Relaxed structures: In3Sn on amorphous Al2O3

The learned potential PET-MAD made the oxide and the electrode by melting and quenching. DFT then relaxed the atoms toward forces of 0.1 eV/Å.

A periodic stack of oxide and electrode (Al58In35O87Sn11), relaxed in r2SCAN:
191
Lattice="10.5 0 0 0 10.5 0 0 0 28.136" pbc="T T T"
O 6.521 3.771 0.245
Al 3.181 6.258 0.254
O 9.277 5.113 0.358
Al 0.716 0.888 0.505
Al 6.15 2.079 0.533
O 6.567 6.254 0.457
O 4.374 1.716 0.611
O 3.814 4.533 0.595
O 2.103 10.234 0.826
Al 3.925 10.477 0.76
O 1.436 6.337 0.934
Al 3.17 2.973 0.98
Al 7.621 4.962 1.07
Al 1.471 8.277 1.052
Al 6.021 7.893 1.155
O 10.164 8.586 1.243
O 4.364 7.067 1.53
Al 10.468 5.66 1.56
O 5.31 9.749 1.609
O 0.05 1.529 1.984
O 6.58 1.72 2.189
O 9.311 6.6 2.504
O 7.001 7.996 2.606
O 8.439 10.121 2.556
O 2.659 2.749 2.677
O 0.547 4.474 2.711
O 2.236 8.157 2.679
Al 6.656 10.463 2.681
O 7.726 4.483 2.75
Al 8.863 8.364 2.79
Al 0.889 2.768 2.973
Al 3.625 6.978 3.164
Al 9.573 0.796 3.417
Al 6.977 3.031 3.534
O 3.002 5.399 3.713
Al 8.412 5.855 3.885
O 8.23 1.836 4.062
O 5.236 3.34 4.056
Al 1.398 8.723 4.1
Al 3.411 3.591 4.175
O 10.498 9.793 4.198
O 0.249 1.905 4.343
Al 1.13 5.336 4.319
O 6.267 9.911 4.298
Al 6.49 8.007 4.421
O 4.586 7.748 4.499
O 8.553 7.823 4.519
O 6.745 6.178 4.626
O 9.804 5.243 4.822
O 1.195 7.109 4.843
O 2.585 9.643 4.992
O 1.739 3.801 5.101
O 7.349 3.668 5.423
O 3.725 2.159 5.572
Al 8.26 2.095 5.878
Al 0.734 2.527 5.921
Al 5.409 2.872 5.866
Al 3.736 8.537 5.88
Al 3.056 0.588 5.984
Al 6.238 10.262 6.048
Al 6.719 5.21 6.093
Al 10.424 10.2 6.068
O 8.952 0.515 6.258
O 6.495 1.498 6.32
Al 8.523 7.818 6.315
O 6.912 8.598 6.329
O 1.318 0.878 6.474
O 4.493 10.055 6.49
O 9.696 3.154 6.597
Al 9.635 4.956 6.576
O 5.303 4.426 6.748
Al 1.099 7.247 6.697
O 10.201 8.503 6.708
O 8.186 6.05 6.827
O 2.715 7.752 7.002
O 0.479 5.762 7.254
In 4.143 5.314 8.754
In 2.108 3.007 9.348
In 1.709 10.26 9.951
In 7.041 5.255 10.211
In 9.879 4.193 10.272
In 5.59 8.04 10.303
In 4.715 0.446 10.418
In 2.406 7.323 10.626
In 7.217 2.044 10.893
Sn 9.93 7.147 10.977
Sn 8.153 9.545 11.102
Sn 10.079 1.416 11.323
Sn 4.665 3.447 11.329
In 1.727 4.779 11.969
Sn 2.417 1.754 12.379
In 4.573 6.114 12.501
In 7.424 6.95 12.648
In 3.659 9.154 12.584
In 0.594 9.341 12.73
In 8.461 3.909 12.913
In 6.201 0.251 13.352
In 10.18 6.475 14.186
In 6.175 3.004 14.705
In 8.877 0.292 14.874
In 1.847 4.499 15.133
In 7.239 8.276 15.205
In 1.908 1.455 15.408
Sn 4.064 8.449 15.415
In 4.619 5.398 15.499
In 9.609 3.246 15.578
In 0.888 8.931 15.703
In 5.231 0.639 16.479
Sn 7.494 5.538 16.547
In 3.728 3.008 17.29
In 10.412 5.669 17.436
Sn 7.649 2.08 17.503
In 2.636 6.78 17.581
In 9.105 8.312 17.586
In 10.3 0.583 17.688
Sn 5.832 8.397 17.858
In 2.748 10.006 17.954
In 1.01 3.097 18.53
Sn 5.153 5.361 18.554
Sn 8.142 4.523 19.271
In 7.55 10.351 19.619
In 5.437 2.154 19.915
O 0.781 2.558 20.749
O 3.788 8.604 20.95
O 6.776 7.132 21.183
O 9.13 0.042 21.337
Al 0.042 1.097 21.365
O 1.967 5.099 21.512
O 0.981 10.021 21.483
Al 6.367 5.194 21.57
Al 5.141 7.76 21.613
O 6.125 3.408 21.753
O 9.889 7.357 21.818
Al 2.477 9.198 21.865
O 4.74 5.952 21.976
Al 0.846 6.334 22.065
Al 1.002 3.545 22.219
Al 8.129 7.136 22.3
Al 9.905 9.211 22.271
Al 3.491 4.814 22.614
O 1.933 7.635 22.66
O 10.241 2.063 22.948
O 5.54 9.047 22.873
O 2.575 3.226 22.976
O 7.212 0.987 23.064
O 7.47 5.698 23.136
O 8.292 8.681 23.144
O 0.214 5.01 23.203
Al 6.074 2.478 23.294
O 2.842 10.174 23.359
Al 7.032 9.805 23.584
Al 8.67 1.774 23.794
O 4.8 3.84 23.856
O 0.139 9.56 23.919
O 4.741 1.295 24.008
Al 4.523 9.925 24.07
O 7.563 3.142 24.206
O 3.206 5.712 24.206
Al 3.495 2.522 24.313
Al 2.549 7.295 24.273
Al 1.476 0.149 24.417
Al 7.464 4.821 24.693
Al 0.167 5.442 24.887
O 3.679 8.443 25.01
O 1.929 1.707 25.09
O 0.932 7.045 25.06
O 8.878 0.785 25.201
O 6.138 9.793 25.159
Al 4.365 4.923 25.337
Al 0.132 8.626 25.447
O 9.003 5.227 25.532
O 3.464 3.456 25.924
O 6.126 4.972 25.875
O 1.537 9.677 25.965
O 0.746 4.327 26.184
Al 1.855 2.945 26.376
O 9.447 8.245 26.566
Al 3.063 8.991 26.564
Al 8.647 1.24 26.827
O 4.139 6.013 26.851
Al 6.205 9.947 26.894
Al 9.599 4.329 26.959
O 4.415 9.917 27.248
O 9.183 2.759 27.275
O 6.907 1.026 27.422
Al 5.513 5.123 27.644
O 9.745 0.211 27.824
O 2.59 7.938 27.823
O 7.169 8.893 28.024
Al 9.05 9.042 28.013
O 1.744 2.348 28.061

A periodic stack of oxide and electrode (Al58In35O87Sn11), relaxed in r2SCAN:
191
Lattice="10.5 0 0 0 10.5 0 0 0 28.0437" pbc="T T T"
O 4.815 2.468 0.095
O 10.417 7.437 0.143
O 4.18 5.403 0.231
O 6.153 10.436 0.213
O 6.98 4.176 0.314
Al 6.039 8.743 0.461
O 0.649 1.716 0.643
Al 5.314 4.108 0.644
Al 0.818 3.485 0.808
O 7.734 8.198 0.839
Al 5.918 1.359 1.088
Al 2.61 5.36 1.068
O 0.709 9.63 1.163
O 4.632 8.445 1.421
Al 8.132 3.628 1.47
O 7.612 1.874 1.679
O 2.398 3.7 1.696
O 9.887 4.008 1.709
O 1.895 6.688 1.941
Al 0.505 7.914 1.891
Al 1.018 0.623 2.04
O 5.014 4.091 2.431
O 4.941 1.473 2.578
O 9.471 6.991 2.595
Al 7.874 7.791 2.664
O 2.527 1.059 2.798
Al 3.545 2.824 2.777
O 6.318 6.864 2.751
Al 8.32 0.747 2.861
O 7.856 4.636 2.887
Al 4.804 7.797 2.994
O 10.098 0.736 3.062
O 7.716 9.58 3.119
Al 9.588 5.261 3.242
Al 6.209 5.149 3.281
Al 4.001 0.314 3.516
O 3.861 6.503 3.74
O 1.088 8.268 3.695
Al 2.039 6.679 3.771
O 0.742 5.413 3.995
O 4.582 9.234 4.062
O 2.989 3.347 4.41
O 8.136 1.332 4.499
O 7.78 7.639 4.746
Al 10.104 0.86 4.868
Al 7.785 9.368 4.947
O 6.28 5.221 5.012
O 4.003 1.023 5.115
O 0.09 2.519 5.11
O 9.081 5.087 5.123
Al 0.396 8.809 5.294
O 9.41 9.801 5.364
O 1.209 10.455 5.528
Al 1.603 3.276 5.599
Al 4.035 6.238 5.616
O 2.284 6.505 5.607
Al 7.703 6.148 5.657
Al 4.088 2.792 5.788
Al 0.585 5.955 5.795
Al 4.947 9.242 5.94
O 6.558 10.217 5.94
Al 7.181 1.544 5.975
O 5.834 2.672 6.107
Al 9.501 3.607 6.1
O 5.064 7.527 6.139
O 10.382 7.449 6.211
Al 2.706 0.52 6.278
O 4.237 4.606 6.348
O 0.601 4.384 6.61
O 2.568 2.257 6.705
Al 6.004 4.406 6.721
O 8.399 2.501 6.812
O 3.671 9.794 7.031
O 7.366 5.454 7.238
In 3.791 8.945 9.363
Sn 5.235 3.836 9.487
In 7.907 4.986 9.466
In 3.139 6.057 9.498
In 0.241 5.379 9.604
In 4.651 1.13 10.189
In 9.672 2.537 10.546
In 1.706 0.532 10.592
In 0.977 8.114 10.647
In 2.394 3.451 10.752
In 6.656 9.44 10.924
In 5.777 6.654 10.969
In 8.774 7.315 11.57
In 9.479 10.218 11.711
In 7.102 1.597 12.02
In 5.147 3.974 12.438
In 8.139 4.344 12.551
In 0.489 5.216 12.602
Sn 3.238 6.519 12.767
Sn 3.713 1.326 13.106
In 0.596 2.039 13.239
In 1.984 9.202 13.207
In 5.022 9.081 13.38
In 6.733 6.612 14.057
In 2.819 4.008 14.397
In 9.932 7.114 14.752
Sn 7.628 1.656 15.307
In 9.378 4.058 15.354
Sn 8.032 9.24 15.424
In 5.833 4.011 15.577
Sn 0.09 0.84 16.026
In 4.061 6.648 16.07
Sn 1.843 8.948 16.118
In 3.245 1.17 16.305
In 5.097 9.374 16.512
Sn 7.767 5.941 16.928
Sn 1.405 3.364 17.105
In 1.158 6.25 17.092
In 5.76 1.637 17.76
In 4.178 4.26 18.012
In 8.594 1.08 18.298
Sn 7.543 8.791 18.367
In 0.321 9.499 18.661
In 9.277 3.721 18.831
In 5.301 6.805 19.134
Sn 9.547 6.63 19.162
O 3.868 7.772 20.837
O 5.494 10.426 21.005
O 2.254 5.127 21.161
O 9.143 3.292 21.265
Al 2.641 6.739 21.544
Al 4.327 9.305 21.582
O 1.089 2.362 21.727
O 6.257 2.85 21.697
O 1.062 7.606 21.672
O 2.699 10.182 21.698
Al 6.422 1.037 21.907
Al 7.707 3.91 21.893
O 7.578 5.721 21.903
Al 8.975 6.88 21.862
O 10.428 0.104 21.973
Al 1.145 9.329 21.954
Al 9.876 1.93 22.121
O 3.473 2.643 22.15
Al 2.02 3.795 22.148
O 8.15 0.975 22.229
Al 2.361 1.274 22.345
O 8.406 8.449 22.256
Al 4.89 3.5 22.615
O 4.95 5.219 22.656
Al 8.924 9.975 22.739
Al 6.488 5.638 23.309
O 4.704 8.854 23.281
O 9.838 6.436 23.436
O 2.729 6.839 23.38
O 5.76 0.851 23.566
O 7.436 4.071 23.729
Al 0.995 7.224 23.69
O 1.009 8.985 23.724
O 10 2.569 23.884
O 1.837 1.019 24.026
O 1.974 3.926 23.981
Al 4.185 7.349 24.238
O 6.093 6.895 24.445
O 4.877 3.345 24.469
O 9.312 10.235 24.464
Al 5.122 9.972 24.66
Al 8.642 3.248 24.802
Al 0.612 10.332 24.817
Al 5.881 1.97 24.916
Al 1.159 2.471 24.884
Al 3.387 4.184 25.077
Al 9.536 6.125 25.19
O 6.792 9.538 25.408
O 7.595 1.874 25.496
O 3.906 5.847 25.533
O 0.712 6.642 25.478
O 3.981 8.721 25.571
Al 6.847 7.799 25.723
Al 8.211 0.147 25.773
O 4.784 0.908 25.801
O 9.242 4.541 25.761
O 0.356 1.327 26.031
O 8.515 7.379 26.112
O 2.704 2.913 26.166
O 1.062 9.418 26.309
Al 2.732 9.169 26.78
Al 3.672 1.625 26.967
Al 4.235 6.697 27.053
O 5.79 7.548 27.134
Al 1.098 6.634 27.17
O 9.14 10.061 27.212
O 2.667 7.471 27.424
Al 0.516 0.249 27.485
O 2.77 0.256 27.556
Al 9.005 8.315 27.64
O 1.328 4.998 27.893

A periodic stack of oxide and electrode (Al58In35O87Sn11), relaxed in r2SCAN:
191
Lattice="10.5 0 0 0 10.5 0 0 0 28.7762" pbc="T T T"
Al 3.368 1.695 0.127
O 4.252 3.237 0.144
Al 8.927 5.689 0.299
Al 1.707 5.95 0.347
O 5.347 7.949 0.267
O 4.729 0.371 0.441
Al 4.096 9.227 0.541
O 8.342 3.988 0.581
Al 5.898 3.606 0.661
Al 9.482 10.009 0.659
O 0.859 10.03 0.828
Al 6.445 0.404 0.856
O 9.494 1.243 0.935
O 6.802 2.108 0.858
O 0.061 5.475 0.853
O 7.855 6.841 0.865
O 1.895 7.559 1.073
Al 0.873 1.282 1.402
Al 6.269 6.856 1.424
O 5.461 5.204 1.52
Al 8.53 2.527 1.674
O 2.694 1.723 1.943
O 2.22 4.975 1.909
O 9.144 9.149 2.145
O 3.647 9.314 2.258
O 0.029 2.926 2.382
Al 0.517 4.643 2.417
Al 3.882 5.155 2.438
O 6.451 10.133 2.513
Al 2.548 7.967 2.66
O 3.864 6.795 3.1
O 6.548 7.54 3.072
Al 7.689 8.952 3.143
O 0.519 0.532 3.209
O 7.74 2.495 3.21
Al 3.34 2.365 3.449
Al 10.365 9.412 3.433
Al 4.839 10.087 3.415
O 4.217 3.945 3.669
O 4.779 1.33 3.794
O 1.197 8.254 3.75
O 10.288 5.152 3.865
Al 0.349 2.093 3.974
Al 5.175 7.352 4.242
Al 6.546 1.864 4.291
O 1.904 2.894 4.446
O 8.906 9.01 4.486
O 4.794 8.944 4.682
O 7.178 0.576 5.247
O 5.555 5.977 5.271
O 9.895 1.772 5.367
Al 4.893 4.309 5.366
O 2.054 6.086 5.38
O 6.207 3.142 5.494
Al 9.874 5.385 5.52
Al 1.261 7.622 5.514
Al 2.041 4.373 5.701
O 10.094 7.089 5.993
O 8.242 4.996 6.053
Al 8.557 0.849 6.19
Al 8.887 8.401 6.17
O 1.369 9.132 6.327
O 3.573 4.01 6.429
O 0.405 4.163 6.453
Al 6.87 6.106 6.54
O 7.389 7.712 6.624
Al 7.337 3.611 6.803
Al 10.312 2.571 6.947
O 9.319 9.94 6.991
O 8.503 2.379 7.269
Al 0.616 10.15 7.506
O 6.283 4.797 7.583
O 0.758 1.375 7.691
In 5.557 9.708 8.456
In 4.263 4.478 8.816
Sn 4.052 7.333 9.559
Sn 5.705 1.929 9.938
In 1.522 9.081 9.861
In 2.546 2.412 10.398
In 9.203 7.653 11.195
Sn 3.949 10.291 11.302
Sn 9.966 4.619 11.558
In 6.317 8.303 11.628
In 1.839 6.728 11.762
In 0.089 1.687 12.076
Sn 7.644 2.468 12.226
In 4.593 5.978 12.296
In 4.909 3.129 12.873
In 7.395 5.488 12.861
Sn 0.856 9.344 12.863
In 8.389 10.125 12.874
In 2.025 4.087 13.049
In 2.725 1.234 13.747
In 5.699 0.318 13.932
In 3.769 8.379 13.914
In 10.192 6.471 14.036
In 7.114 7.856 14.933
In 10.229 3.008 15.045
Sn 4.852 5.519 15.386
In 9.613 9.76 15.597
In 1.894 5.199 15.843
In 7.628 4.186 15.891
In 1.977 10.051 16.134
In 7.324 1.116 16.462
Sn 9.982 7.011 17.012
In 2.428 2.387 17.175
In 4.698 10.345 17.15
In 5.196 3.044 17.594
In 10.194 1.409 17.731
Sn 5.305 7.417 17.669
In 2.41 7.631 17.687
Sn 7.815 9.096 18.055
In 0.333 4.371 18.307
In 7.636 5.962 18.466
In 3.3 4.973 18.807
Sn 7.972 3.017 18.85
In 0.317 9.19 19.071
In 2.683 0.567 19.578
In 6.29 0.72 19.819
O 8.574 6.059 20.55
Al 9.581 4.617 21.056
O 0.033 8.566 21.405
Al 9.427 7.224 21.504
O 0.055 3.127 21.6
O 3.151 4.266 21.586
O 8.656 0.766 21.884
O 0.116 5.868 21.934
O 2.207 1.426 22.044
Al 1.833 3.136 22.054
O 5.953 5.983 22.242
O 8.244 3.904 22.307
Al 9.167 2.317 22.404
Al 4.366 5.13 22.489
O 8.108 8.149 22.477
Al 0.847 8.806 22.92
Al 8.556 9.883 22.892
Al 1.554 5.847 23.017
O 2.502 9.376 23.026
Al 6.965 4.757 23.135
O 3.316 6.49 23.072
Al 6.667 7.35 23.173
Al 2.948 0.677 23.411
O 5.426 3.948 23.594
O 1.538 4.14 23.56
O 5.406 8.399 23.809
O 10.143 9.762 23.806
O 0.981 7.298 23.902
Al 3.586 8.148 23.871
O 9.205 2.209 24.205
O 7.377 10.298 24.163
O 3.256 2.274 24.252
O 7.424 6.107 24.321
O 4.022 10.412 24.624
Al 5.748 10.04 24.837
Al 4.872 2.735 24.853
Al 2.37 3.766 25.12
Al 7.959 1.306 25.283
O 6.156 1.596 25.282
O 9.877 5.219 25.252
Al 9.897 3.423 25.368
O 2.095 5.548 25.555
Al 0.589 6.572 25.581
O 3.094 8.149 25.582
Al 10.191 9.569 25.562
O 9.72 7.798 25.703
Al 8.456 6.468 25.806
O 1.008 2.83 25.929
O 3.992 3.769 26.012
O 1.158 10.319 26.199
O 8.778 10.44 26.24
O 8.536 2.796 26.432
Al 3.445 9.84 26.382
O 5.307 9.394 26.511
Al 2.969 6.674 26.666
O 7.365 7.742 26.701
O 4.777 6.372 26.759
Al 1.558 1.416 26.907
O 3.29 1.048 27.084
Al 5.68 7.791 27.205
O 8.591 5.49 27.338
O 1.252 7.097 27.371
Al 8.28 9.107 27.351
Al 4.448 4.594 27.492
Al 7.89 3.891 27.591
O 6.198 4.201 27.769
O 2.956 9.057 28.003
O 3.018 5.463 28.11
O 9.858 8.837 28.114
Al 1.202 8.657 28.473
O 1.518 1.925 28.587
O 7.647 9.978 28.749
